Relaxed crystal structures

YAuCd (P-62m), relaxed in r2SCAN:
{"group": "P-62m", "cell": {"a": 7.733, "c": 3.923}, "sites": [["Y", "3f", 0.5957, 0, 0], ["Cd", "3g", 0.2605, 0, 0.5], ["Au", "2d", "1/3", "2/3", 0.5], ["Au", "1a", 0, 0, 0]]}

CaAuCd (P-62m), relaxed in r2SCAN:
{"group": "P-62m", "cell": {"a": 7.748, "c": 4.089}, "sites": [["Ca", "3f", 0.5974, 0, 0], ["Cd", "3g", 0.2581, 0, 0.5], ["Au", "2d", "1/3", "2/3", 0.5], ["Au", "1a", 0, 0, 0]]}

LuAuCd (P-62m), relaxed in r2SCAN:
{"group": "P-62m", "cell": {"a": 7.614, "c": 3.872}, "sites": [["Lu", "3f", 0.5946, 0, 0], ["Cd", "3g", 0.262, 0, 0.5], ["Au", "2d", "1/3", "2/3", 0.5], ["Au", "1a", 0, 0, 0]]}

ScAuCd (P-62m), relaxed in r2SCAN:
{"group": "P-62m", "cell": {"a": 7.709, "c": 3.512}, "sites": [["Sc", "3f", 0.6029, 0, 0], ["Cd", "3g", 0.2768, 0, 0.5], ["Au", "2d", "1/3", "2/3", 0.5], ["Au", "1a", 0, 0, 0]]}

BaAuCd (P63/mmc), relaxed in r2SCAN:
{"group": "P6_3/mmc", "cell": {"a": 4.909, "c": 8.774}, "sites": [["Ba", "2a", 0, 0, 0], ["Au", "2c", "1/3", "2/3", 0.25], ["Cd", "2d", "1/3", "2/3", 0.75]]}

GdAuCd (P-62m), relaxed in r2SCAN:
{"group": "P-62m", "cell": {"a": 7.763, "c": 3.979}, "sites": [["Gd", "3f", 0.596, 0, 0], ["Cd", "3g", 0.259, 0, 0.5], ["Au", "2d", "1/3", "2/3", 0.5], ["Au", "1a", 0, 0, 0]]}

MgAuCd (P-62m), relaxed in r2SCAN:
{"group": "P-62m", "cell": {"a": 7.828, "c": 3.301}, "sites": [["Mg", "3f", 0.619, 0, 0], ["Cd", "3g", 0.29, 0, 0.5], ["Au", "2d", "1/3", "2/3", 0.5], ["Au", "1a", 0, 0, 0]]}

Lu2Au2Cd (P4/mbm), no spin, relaxed in r2SCAN:
{"group": "P4/mbm", "cell": {"a": 7.781, "c": 3.647}, "sites": [["Lu", "4h", 0.1666, 0.6666, 0.5], ["Au", "4g", 0.3679, 0.8679, 0], ["Cd", "2a", 0, 0, 0]]}

ZrAuCd (P-62m), no spin, relaxed in r2SCAN:
{"group": "P-62m", "cell": {"a": 7.651, "c": 3.555}, "sites": [["Zr", "3f", 0.608, 0, 0], ["Cd", "3g", 0.2753, 0, 0.5], ["Au", "2d", "1/3", "2/3", 0.5], ["Au", "1a", 0, 0, 0]]}

HfAuCd (P-62m), relaxed in r2SCAN:
{"group": "P-62m", "cell": {"a": 7.782, "c": 3.342}, "sites": [["Hf", "3f", 0.6161, 0, 0], ["Cd", "3g", 0.283, 0, 0.5], ["Au", "2d", "1/3", "2/3", 0.5], ["Au", "1a", 0, 0, 0]]}

ZrAuCd (P-62m), relaxed in r2SCAN:
{"group": "P-62m", "cell": {"a": 7.866, "c": 3.336}, "sites": [["Zr", "3f", 0.6152, 0, 0], ["Cd", "3g", 0.283, 0, 0.5], ["Au", "2d", "1/3", "2/3", 0.5], ["Au", "1a", 0, 0, 0]]}
